Relaxed structures: P4/n SrBr2(001) on Fd-3m Si(100)

1 cell of SrBr2(001) on 10 of Si(100), with [010] along [01-2]; the film is strained by +4.7% and +4.7% in the plane and −3.6% along its normal. The learned potential PET-MAD placed the film on the substrate, for up to three pairs of terminations. DFT then relaxed up to 6 Å on each side of the interface, with the rest of the substrate held and the rest of the film rigid, and the same atoms of each slab alone.

The interface (60 Br, 20 H, 170 Si and 30 Sr atoms), relaxed in r2SCAN+rVV10:
280
Lattice="3.8403 11.5209 0 -11.5209 3.8403 0 0 0 60.48" pbc="T T F"
H -1.918 1.66 7.784
H -9.598 5.5 7.784
H -5.758 5.5 7.784
H -1.918 5.5 7.784
H -9.598 9.34 7.784
H -5.758 9.34 7.784
H -1.917 9.34 7.784
H 1.923 9.34 7.784
H -5.758 13.18 7.784
H -1.918 13.18 7.784
H -9.606 3.691 8.934
H -5.766 3.691 8.934
H -1.926 3.691 8.934
H -9.606 7.531 8.934
H -5.766 7.531 8.934
H -1.926 7.531 8.934
H 1.915 7.531 8.934
H -5.766 11.371 8.934
H -1.926 11.371 8.934
H 1.915 11.371 8.934
Si -5.761 2.223 9.158
Si -1.92 2.223 9.158
Si -9.601 6.063 9.158
Si -5.761 6.063 9.158
Si -1.92 6.063 9.158
Si 1.92 6.063 9.158
Si -5.761 9.904 9.158
Si -1.92 9.904 9.158
Si 1.92 9.904 9.158
Si -5.761 13.744 9.158
Si -3.842 1.896 10.449
Si -0.001 1.895 10.449
Si -7.682 5.736 10.449
Si -3.842 5.736 10.449
Si -0.001 5.736 10.449
Si -7.682 9.576 10.449
Si -3.842 9.576 10.449
Si -0.001 9.576 10.449
Si -7.682 13.416 10.449
Si -3.842 13.416 10.449
Si -7.68 3.818 11.805
Si -3.84 3.818 11.805
Si 0 3.818 11.805
Si -7.68 7.658 11.805
Si -3.84 7.658 11.805
Si 0 7.658 11.805
Si -7.68 11.499 11.805
Si -3.84 11.498 11.805
Si 0 11.498 11.805
Si -7.68 15.339 11.805
Si -9.601 3.842 13.161
Si -5.761 3.842 13.161
Si -1.921 3.842 13.161
Si -9.601 7.683 13.161
Si -5.761 7.683 13.161
Si -1.921 7.683 13.161
Si 1.92 7.683 13.161
Si -5.761 11.523 13.161
Si -1.921 11.523 13.161
Si 1.92 11.523 13.161
Si -5.76 1.92 14.516
Si -1.92 1.92 14.516
Si -9.601 5.76 14.516
Si -5.76 5.76 14.516
Si -1.92 5.76 14.516
Si 1.92 5.76 14.516
Si -5.76 9.601 14.516
Si -1.92 9.601 14.516
Si 1.92 9.601 14.516
Si -5.76 13.441 14.516
Si -3.84 1.92 15.874
Si 0 1.92 15.874
Si -7.681 5.76 15.874
Si -3.84 5.76 15.874
Si 0 5.76 15.874
Si -7.681 9.601 15.874
Si -3.84 9.601 15.874
Si 0 9.601 15.874
Si -7.681 13.441 15.874
Si -3.84 13.441 15.874
Si 0 0 17.232
Si -7.681 3.84 17.232
Si -3.84 3.84 17.232
Si 0 3.84 17.232
Si -7.681 7.681 17.232
Si -3.84 7.681 17.232
Si 0 7.681 17.232
Si -7.681 11.521 17.232
Si -3.84 11.521 17.232
Si 0 11.521 17.232
Si -9.601 3.84 18.589
Si -5.76 3.84 18.589
Si -1.92 3.84 18.589
Si -9.601 7.681 18.589
Si -5.76 7.681 18.589
Si -1.92 7.681 18.589
Si 1.92 7.681 18.589
Si -5.76 11.521 18.589
Si -1.92 11.521 18.589
Si 1.92 11.521 18.589
Si -5.76 1.92 19.947
Si -1.92 1.92 19.947
Si -9.601 5.76 19.947
Si -5.76 5.76 19.947
Si -1.92 5.76 19.947
Si 1.92 5.76 19.947
Si -5.76 9.601 19.947
Si -1.92 9.601 19.947
Si 1.92 9.601 19.947
Si -5.76 13.441 19.947
Si -3.84 1.92 21.305
Si 0 1.92 21.305
Si -7.681 5.76 21.305
Si -3.84 5.76 21.305
Si 0 5.76 21.305
Si -7.681 9.601 21.305
Si -3.84 9.601 21.305
Si 0 9.601 21.305
Si -7.681 13.441 21.305
Si -3.84 13.441 21.305
Si 0 0 22.663
Si -7.681 3.84 22.663
Si -3.84 3.84 22.663
Si 0 3.84 22.663
Si -7.681 7.681 22.663
Si -3.84 7.681 22.663
Si 0 7.681 22.663
Si -7.681 11.521 22.663
Si -3.84 11.521 22.663
Si 0 11.521 22.663
Si -9.601 3.84 24.02
Si -5.76 3.84 24.02
Si -1.92 3.84 24.02
Si -9.601 7.681 24.02
Si -5.76 7.681 24.02
Si -1.92 7.681 24.02
Si 1.92 7.681 24.02
Si -5.76 11.521 24.02
Si -1.92 11.521 24.02
Si 1.92 11.521 24.02
Si -5.76 1.92 25.378
Si -1.92 1.92 25.378
Si -9.601 5.76 25.378
Si -5.76 5.76 25.378
Si -1.92 5.76 25.378
Si 1.92 5.76 25.378
Si -5.76 9.601 25.378
Si -1.92 9.601 25.378
Si 1.92 9.601 25.378
Si -5.76 13.441 25.378
Si 0.001 1.899 26.695
Si -3.832 5.708 26.678
Si -7.686 9.585 26.674
Si 0.004 9.62 26.691
Si -3.831 13.493 26.689
Si -3.846 1.925 26.802
Si -7.689 5.719 26.801
Si 0 5.733 26.784
Si -3.842 9.612 26.786
Si -7.688 13.479 26.784
Si -3.879 7.575 28.041
Si -7.681 11.46 28.036
Si -0.006 3.746 28.116
Si -7.707 7.729 28.063
Si 0.005 7.745 28.072
Si 0.027 11.454 28.124
Si -3.81 11.639 28.073
Si -7.67 3.76 28.193
Si -11.481 3.92 28.159
Si -3.898 3.9 28.153
Si -5.806 7.511 29.401
Si -1.948 7.681 29.408
Si 1.936 7.695 29.447
Si -5.781 11.669 29.38
Si -1.962 3.683 29.475
Si -9.577 7.516 29.48
Si 1.925 11.636 29.515
Si -1.879 11.674 29.478
Si -9.585 3.861 29.586
Si -5.768 3.889 29.61
Si -5.122 9.594 30.244
Si -1.255 5.697 30.472
Si 1.202 5.694 30.484
Si 2.763 9.648 30.511
Si -2.675 9.667 30.469
Si -5.081 1.971 30.875
Si -6.353 13.429 30.891
Si -2.506 1.91 30.987
Si -8.962 5.74 30.951
Si -6.426 5.788 30.955
Br -6.155 9.549 32.338
Br 1.707 5.608 32.847
Br -2.022 5.66 32.773
Br -2.183 9.611 32.84
Br 1.797 9.608 32.845
Sr 0.305 2.531 33.163
Sr -5.268 6.886 33.741
Sr -0.67 12.524 33.697
Sr -6.739 12.224 33.844
Sr -0.165 7.596 34.542
Br -3.744 12.593 34.746
Br -10.552 3.615 34.769
Br -5.091 3.973 34.778
Br -8.165 6.505 34.786
Br -2.007 1.858 35.258
Br -5.969 9.546 35.519
Br -2.947 7.364 36.001
Br 0.034 4.866 36.067
Br 2.553 7.864 36.105
Br -0.41 10.351 36.072
Sr -7.845 3.799 36.485
Sr -3.018 4.327 37.064
Sr -8.444 8.492 37.118
Sr -3.493 10.573 37.119
Sr 2.769 10.953 37.108
Br -9.891 5.715 37.968
Br -5.922 5.798 37.967
Br -5.973 13.268 37.967
Br -2.002 13.347 37.966
Br -2.105 1.85 38.859
Br -5.945 9.532 38.862
Br -2.134 5.587 39.751
Br 1.837 5.663 39.754
Br -2.209 9.558 39.752
Br 1.761 9.636 39.753
Sr 0.351 2.886 40.603
Sr -4.91 7.074 40.602
Sr -6.984 11.989 40.602
Sr -0.722 12.334 40.601
Sr -0.185 7.61 41.285
Br -10.595 3.568 41.54
Br -5.141 3.975 41.541
Br -8.07 6.497 41.541
Br -3.822 12.566 41.541
Br -2.108 1.851 42.277
Br -5.947 9.531 42.277
Br 0.019 4.884 43.01
Br -2.913 7.406 43.009
Br 2.541 7.815 43.009
Br -0.389 10.337 43.009
Sr -7.867 3.771 43.263
Sr -3.489 10.568 43.949
Sr 2.769 10.912 43.948
Sr -3.146 4.308 43.95
Sr -8.403 8.49 43.952
Br -9.891 5.715 44.799
Br -5.922 5.798 44.799
Br -5.973 13.268 44.799
Br -2.002 13.347 44.797
Br -2.105 1.85 45.691
Br -5.945 9.532 45.693
Br -2.134 5.587 46.583
Br 1.837 5.663 46.585
Br -2.209 9.558 46.584
Br 1.761 9.636 46.584
Sr 0.274 2.956 47.338
Sr -0.649 12.273 47.34
Sr -4.873 7.047 47.496
Sr -7.017 12.028 47.502
Br -8.07 6.455 48.001
Br -3.82 12.608 47.997
Br -10.655 3.633 48.181
Br -5.093 3.914 48.185
Sr -0.186 7.614 48.163
Br -2.11 1.861 49.097
Br -5.948 9.529 49.353
Sr -7.873 3.774 49.811
Br 0.046 4.849 49.828
Br -0.416 10.381 49.83
Br -2.84 7.429 49.888
Br 2.468 7.794 49.889
Sr -8.497 8.147 50.407
Sr -3.407 10.925 50.413
Sr -3.524 3.91 50.883
Sr 3.131 11.321 50.877
Br -6.1 5.983 51.212
Br -5.796 13.067 51.203
Br -5.875 1.992 51.392
Br -9.864 5.556 51.392
Br -2.114 1.85 52.672

The strained slab of P4/n SrBr2(001) alone (60 Br and 30 Sr atoms), relaxed in r2SCAN+rVV10:
90
Lattice="3.8403 11.5209 0 -11.5209 3.8403 0 0 0 34.56" pbc="T T F"
Br -5.985 9.445 6.886
Br 1.783 5.779 8.142
Br -2.215 9.26 8.123
Br -1.947 5.307 8.339
Br 1.555 9.738 8.259
Sr -4.617 7.365 8.715
Sr -7.387 11.527 8.651
Sr -0.768 11.779 9.043
Sr 0.372 3.223 9.127
Br -5.229 4.1 9.66
Br -8.166 6.516 9.718
Sr -0.21 7.534 9.742
Br -3.69 12.494 9.7
Br -6.704 14.998 9.659
Br -2.164 1.787 10.18
Br -5.951 9.514 10.458
Sr -7.869 3.746 11.368
Br -2.977 7.425 11.367
Br 2.575 7.722 11.355
Br -0.39 10.236 11.531
Br -0.003 4.876 11.561
Sr -3.21 4.307 12.059
Sr 2.809 10.857 12.074
Sr -8.34 8.4 12.215
Sr -3.568 10.614 12.209
Br -9.899 5.686 12.969
Br -5.93 5.769 12.968
Br -5.98 13.239 12.969
Br -2.01 13.317 12.967
Br -2.113 1.82 13.861
Br -5.952 9.502 13.863
Br -2.142 5.557 14.753
Br 1.83 5.633 14.755
Br -2.217 9.529 14.753
Br 1.754 9.606 14.754
Sr 0.343 2.857 15.604
Sr -4.918 7.045 15.604
Sr -6.991 11.96 15.603
Sr -0.73 12.304 15.602
Sr -0.193 7.581 16.287
Br -10.602 3.538 16.542
Br -5.149 3.946 16.542
Br -8.077 6.468 16.542
Br -3.83 12.537 16.542
Br -2.115 1.822 17.278
Br -5.955 9.502 17.278
Br 0.012 4.855 18.011
Br -2.921 7.376 18.01
Br 2.534 7.785 18.01
Br -0.397 10.308 18.01
Sr -7.875 3.742 18.264
Sr 2.762 10.883 18.949
Sr -3.154 4.279 18.952
Sr -8.411 8.461 18.953
Sr -3.496 10.538 18.95
Br -9.899 5.686 19.801
Br -5.93 5.769 19.8
Br -5.98 13.239 19.8
Br -2.01 13.317 19.799
Br -2.113 1.82 20.692
Br -5.952 9.502 20.695
Br -2.142 5.557 21.584
Br 1.83 5.633 21.586
Br -2.217 9.529 21.585
Br 1.754 9.606 21.585
Sr 0.266 2.926 22.34
Sr -0.657 12.244 22.341
Sr -4.881 7.017 22.498
Sr -7.024 11.998 22.503
Br -8.077 6.426 23.003
Br -3.827 12.578 22.998
Br -10.662 3.604 23.182
Br -5.1 3.885 23.187
Sr -0.193 7.585 23.164
Br -2.117 1.831 24.098
Br -5.956 9.5 24.354
Sr -7.88 3.744 24.812
Br 0.039 4.82 24.829
Br -0.424 10.351 24.831
Br -2.848 7.4 24.889
Br 2.461 7.765 24.89
Sr -8.504 8.117 25.408
Sr -3.414 10.895 25.414
Sr -3.531 3.881 25.884
Sr 3.123 11.292 25.878
Br -6.107 5.953 26.213
Br -5.804 13.038 26.204
Br -5.882 1.962 26.393
Br -9.872 5.527 26.394
Br -2.121 1.821 27.674
